Relaxed structures from a DFT study of these cases:
- N in place of one Ni atom in the top plane of the ferromagnetic Ni(111) surface
- N in place of one Ni atom 2.0 Å below the ferromagnetic Ni(111) surface
- N in place of one Ni atom 4.0 Å below the ferromagnetic Ni(111) surface

They can include metastable forms, forms that only their symmetry keeps from distorting, and reference structures, such as a clean host or a free molecule. Many lattices were held, and may come from another functional. Learned potentials proposed many of the starting structures, and made any amorphous part.

A slab (1 N and 53 Ni atoms, net moment 30 μB), relaxed in rev-vdW-DF2 with the first 18 atoms held:
54
Lattice="7.4071 0 0 -3.7035 6.4147 0 0 0 23.6" pbc="T T F"
Ni 0 1.425 5.5
Ni 2.469 1.425 5.5
Ni 4.938 1.425 5.5
Ni -1.234 3.564 5.5
Ni 1.234 3.564 5.5
Ni 3.703 3.564 5.5
Ni -2.469 5.702 5.5
Ni 0 5.702 5.5
Ni 2.469 5.702 5.5
Ni 1.234 0.713 7.516
Ni 3.704 0.713 7.516
Ni 6.172 0.713 7.516
Ni 0 2.851 7.516
Ni 2.469 2.851 7.516
Ni 4.938 2.851 7.516
Ni -1.234 4.989 7.516
Ni 1.234 4.989 7.516
Ni 3.704 4.989 7.516
Ni 4.939 0.004 9.536
Ni 1.231 2.133 9.53
Ni 3.704 2.139 9.534
Ni 6.172 2.136 9.535
Ni -2.466 4.277 9.526
Ni 0.004 4.277 9.523
Ni 2.469 4.281 9.533
Ni -1.234 6.413 9.529
Ni 3.701 6.412 9.539
Ni 2.46 1.425 11.542
Ni -1.221 3.567 11.535
Ni 1.243 3.559 11.531
Ni 3.697 3.582 11.535
Ni 0.003 5.699 11.541
Ni -0.015 1.414 11.563
Ni 4.935 1.433 11.563
Ni -2.469 5.7 11.551
Ni 2.458 5.723 11.577
Ni 3.668 0.694 13.539
Ni 0.03 2.825 13.543
Ni 4.948 2.927 13.511
Ni 1.218 0.699 13.566
Ni 2.523 2.832 13.556
Ni 1.229 4.93 13.554
Ni -1.214 4.977 13.568
Ni 3.676 5.035 13.573
Ni 6.098 0.808 13.703
N 5.766 1.138 15.542
Ni 1.426 2.098 15.519
Ni -0.093 4.055 15.545
Ni -2.515 4.373 15.527
Ni -0.082 0.146 15.64
Ni 4.137 2.032 15.559
Ni 2.53 4.153 15.551
Ni 1.111 6.073 15.627
Ni -1.257 6.365 15.555

A slab (1 N and 53 Ni atoms, net moment 29.4 μB), relaxed in rev-vdW-DF2 with the first 18 atoms held:
54
Lattice="7.4071 0 0 -3.7035 6.4147 0 0 0 23.6" pbc="T T F"
Ni 0 1.425 5.5
Ni 2.469 1.425 5.5
Ni 4.938 1.425 5.5
Ni -1.234 3.564 5.5
Ni 1.234 3.564 5.5
Ni 3.703 3.564 5.5
Ni -2.469 5.702 5.5
Ni 0 5.702 5.5
Ni 2.469 5.702 5.5
Ni 1.234 0.713 7.516
Ni 3.704 0.713 7.516
Ni 6.172 0.713 7.516
Ni 0 2.851 7.516
Ni 2.469 2.851 7.516
Ni 4.938 2.851 7.516
Ni -1.234 4.989 7.516
Ni 1.234 4.989 7.516
Ni 3.704 4.989 7.516
Ni -0.001 0 9.535
Ni 2.468 -0.001 9.532
Ni 4.939 0 9.53
Ni -1.233 2.14 9.532
Ni 1.234 2.138 9.528
Ni 3.703 2.139 9.53
Ni -2.469 4.276 9.534
Ni -0.001 4.276 9.528
Ni 2.471 4.278 9.531
Ni 2.468 1.427 11.543
Ni 4.942 1.429 11.525
Ni 1.239 3.567 11.527
Ni 0.001 5.7 11.543
Ni 0.002 1.426 11.553
Ni -1.233 3.566 11.553
Ni 3.707 3.561 11.558
Ni -2.468 5.703 11.554
Ni 2.468 5.706 11.558
Ni 0.018 2.863 13.548
Ni 1.234 0.711 13.578
Ni 3.688 0.705 13.558
Ni 6.211 0.73 13.611
Ni 2.441 2.86 13.551
Ni 4.972 2.877 13.611
Ni -1.237 4.991 13.579
Ni 1.227 4.962 13.551
Ni 3.696 4.985 13.567
N 4.937 1.426 14.759
Ni 1.179 2.121 15.539
Ni -0.043 4.239 15.539
Ni 2.439 4.26 15.557
Ni 4.901 4.315 15.58
Ni -1.297 6.38 15.603
Ni 3.718 6.364 15.581
Ni 3.587 2.17 15.668
Ni 1.203 6.3 15.668

A slab (1 N and 53 Ni atoms, net moment 29.9 μB), relaxed in rev-vdW-DF2 with the first 18 atoms held:
54
Lattice="7.4071 0 0 -3.7035 6.4147 0 0 0 23.6" pbc="T T F"
Ni 0 1.425 5.5
Ni 2.469 1.425 5.5
Ni 4.938 1.425 5.5
Ni -1.234 3.564 5.5
Ni 1.234 3.564 5.5
Ni 3.703 3.564 5.5
Ni -2.469 5.702 5.5
Ni 0 5.702 5.5
Ni 2.469 5.702 5.5
Ni 1.234 0.713 7.516
Ni 3.704 0.713 7.516
Ni 6.172 0.713 7.516
Ni 0 2.851 7.516
Ni 2.469 2.851 7.516
Ni 4.938 2.851 7.516
Ni -1.234 4.989 7.516
Ni 1.234 4.989 7.516
Ni 3.704 4.989 7.516
Ni -0.001 0.001 9.531
Ni 2.47 0 9.528
Ni 4.938 0 9.531
Ni -1.234 2.138 9.535
Ni 1.233 2.139 9.531
Ni 3.704 2.137 9.53
Ni -2.468 4.276 9.531
Ni 0 4.276 9.531
Ni 2.468 4.277 9.539
Ni 2.472 1.426 11.541
Ni 3.707 3.561 11.546
Ni -2.468 5.699 11.541
Ni 0.001 5.701 11.545
Ni -0.006 1.429 11.553
Ni 4.94 1.425 11.553
Ni -1.234 3.562 11.553
Ni 1.232 3.56 11.556
Ni 2.47 5.705 11.556
Ni 1.225 0.718 13.523
Ni 3.699 0.711 13.563
Ni 6.173 0.737 13.599
Ni -0.022 2.837 13.6
Ni 2.467 2.846 13.56
Ni 4.96 2.838 13.572
Ni -1.236 4.994 13.563
Ni 1.238 4.987 13.555
Ni 3.706 4.992 13.56
Ni 3.749 2.154 15.508
Ni 4.948 4.23 15.508
Ni 0.001 4.305 15.533
Ni 2.47 4.276 15.549
Ni 1.211 6.402 15.533
Ni 1.235 2.207 15.6
Ni -1.222 6.409 15.639
Ni 3.645 6.38 15.599
N 1.174 0.748 16.549

A slab (1 N and 53 Ni atoms, net moment 29.1 μB), relaxed in rev-vdW-DF2 with the first 18 atoms held:
54
Lattice="7.4071 0 0 -3.7035 6.4147 0 0 0 23.6" pbc="T T F"
Ni 0 1.425 5.5
Ni 2.469 1.425 5.5
Ni 4.938 1.425 5.5
Ni -1.234 3.564 5.5
Ni 1.234 3.564 5.5
Ni 3.703 3.564 5.5
Ni -2.469 5.702 5.5
Ni 0 5.702 5.5
Ni 2.469 5.702 5.5
Ni 1.234 0.713 7.516
Ni 3.704 0.713 7.516
Ni 6.172 0.713 7.516
Ni 0 2.851 7.516
Ni 2.469 2.851 7.516
Ni 4.938 2.851 7.516
Ni -1.234 4.989 7.516
Ni 1.234 4.989 7.516
Ni 3.704 4.989 7.516
Ni -0.001 0.001 9.531
Ni 2.469 0.001 9.522
Ni 4.939 0.001 9.531
Ni 1.231 2.138 9.532
Ni 3.707 2.138 9.532
Ni 6.173 2.136 9.538
Ni -2.468 4.275 9.532
Ni -0.001 4.275 9.532
Ni 2.469 4.273 9.531
Ni 2.469 1.425 11.533
Ni -2.468 5.708 11.536
Ni 0 5.708 11.536
Ni 2.469 5.71 11.527
Ni -0.017 1.413 11.571
Ni 4.956 1.413 11.571
Ni -1.234 3.553 11.557
Ni 1.23 3.557 11.551
Ni 3.708 3.557 11.551
Ni 1.239 0.73 13.532
Ni 3.699 0.73 13.532
Ni 1.22 5.007 13.536
Ni 3.718 5.007 13.536
Ni -0.018 2.814 13.568
Ni 2.469 2.832 13.55
Ni 4.955 2.814 13.568
Ni -1.234 4.986 13.557
N 2.469 5.633 14.732
Ni 2.469 0.007 15.534
Ni 1.228 2.151 15.542
Ni 3.71 2.151 15.543
Ni 0.062 0.093 15.595
Ni 4.875 0.092 15.595
Ni -1.235 2.179 15.557
Ni -2.435 4.261 15.566
Ni -0.035 4.261 15.566
Ni 2.469 4.182 15.758

A slab (1 N and 53 Ni atoms, net moment 29.5 μB), relaxed in rev-vdW-DF2 with the first 18 atoms held:
54
Lattice="7.4071 0 0 -3.7035 6.4147 0 0 0 23.6" pbc="T T F"
Ni 0 1.425 5.5
Ni 2.469 1.425 5.5
Ni 4.938 1.425 5.5
Ni -1.234 3.564 5.5
Ni 1.234 3.564 5.5
Ni 3.703 3.564 5.5
Ni -2.469 5.702 5.5
Ni 0 5.702 5.5
Ni 2.469 5.702 5.5
Ni 1.234 0.713 7.516
Ni 3.704 0.713 7.516
Ni 6.172 0.713 7.516
Ni 0 2.851 7.516
Ni 2.469 2.851 7.516
Ni 4.938 2.851 7.516
Ni -1.234 4.989 7.516
Ni 1.234 4.989 7.516
Ni 3.704 4.989 7.516
Ni -1.215 2.15 9.536
Ni 1.204 2.15 9.538
Ni -0.005 4.244 9.539
Ni -1.277 6.39 9.524
Ni 7.406 0 9.557
Ni 3.73 2.195 9.554
Ni 2.464 4.274 9.556
Ni 4.937 4.276 9.557
Ni 1.297 6.409 9.554
N 3.71 0.716 10.598
Ni -0.067 1.411 11.567
Ni 2.428 1.449 11.638
Ni -1.28 3.514 11.567
Ni 1.211 3.55 11.577
Ni 3.692 3.573 11.602
Ni -2.519 5.674 11.597
Ni 0 5.655 11.639
Ni 2.47 5.687 11.602
Ni 1.193 0.696 13.603
Ni 6.122 0.707 13.571
Ni -0.035 2.831 13.575
Ni 2.448 2.844 13.621
Ni 4.907 2.81 13.57
Ni -1.271 4.962 13.603
Ni 1.218 4.974 13.622
Ni 3.673 4.972 13.614
Ni 3.681 0.7 13.651
Ni 1.201 2.123 15.592
Ni 3.678 2.125 15.605
Ni 6.142 2.121 15.575
Ni -0.031 4.255 15.592
Ni 2.442 4.261 15.619
Ni 4.907 4.258 15.595
Ni -1.274 6.392 15.605
Ni 1.21 6.4 15.605
Ni 3.672 6.397 15.594

A slab (1 N and 53 Ni atoms, net moment 29.5 μB), relaxed in rev-vdW-DF2 with the first 18 atoms held:
54
Lattice="7.4071 0 0 -3.7035 6.4147 0 0 0 23.6" pbc="T T F"
Ni 0 1.425 5.5
Ni 2.469 1.425 5.5
Ni 4.938 1.425 5.5
Ni -1.234 3.564 5.5
Ni 1.234 3.564 5.5
Ni 3.703 3.564 5.5
Ni -2.469 5.702 5.5
Ni 0 5.702 5.5
Ni 2.469 5.702 5.5
Ni 1.234 0.713 7.516
Ni 3.704 0.713 7.516
Ni 6.172 0.713 7.516
Ni 0 2.851 7.516
Ni 2.469 2.851 7.516
Ni 4.938 2.851 7.516
Ni -1.234 4.989 7.516
Ni 1.234 4.989 7.516
Ni 3.704 4.989 7.516
Ni 7.401 0.003 9.546
Ni 1.225 2.138 9.531
Ni 3.711 2.134 9.502
Ni -2.457 4.272 9.52
Ni 0.002 4.275 9.523
Ni 2.464 4.284 9.531
Ni -1.225 6.407 9.52
Ni 4.94 0.018 9.555
Ni 6.158 2.128 9.555
Ni 2.454 1.385 11.502
Ni -1.204 3.559 11.534
Ni 1.217 3.574 11.541
Ni 3.731 3.597 11.502
Ni 0.02 5.678 11.534
Ni -0.04 1.421 11.563
Ni -2.465 5.7 11.555
Ni 2.453 5.738 11.563
N 3.739 2.117 12.534
Ni 3.756 0.646 13.587
Ni 1.229 0.685 13.599
Ni 6.218 0.687 13.599
Ni 0.029 2.83 13.571
Ni 5.022 2.839 13.587
Ni 2.467 2.852 13.629
Ni -1.213 4.977 13.569
Ni 1.267 4.974 13.571
Ni 3.724 5.007 13.599
Ni -1.201 2.118 15.594
Ni 1.258 2.116 15.604
Ni 3.737 2.119 15.648
Ni -2.442 4.261 15.587
Ni 0.029 4.26 15.561
Ni 2.5 4.267 15.604
Ni -3.67 6.395 15.61
Ni -1.208 6.399 15.587
Ni 1.268 6.396 15.594
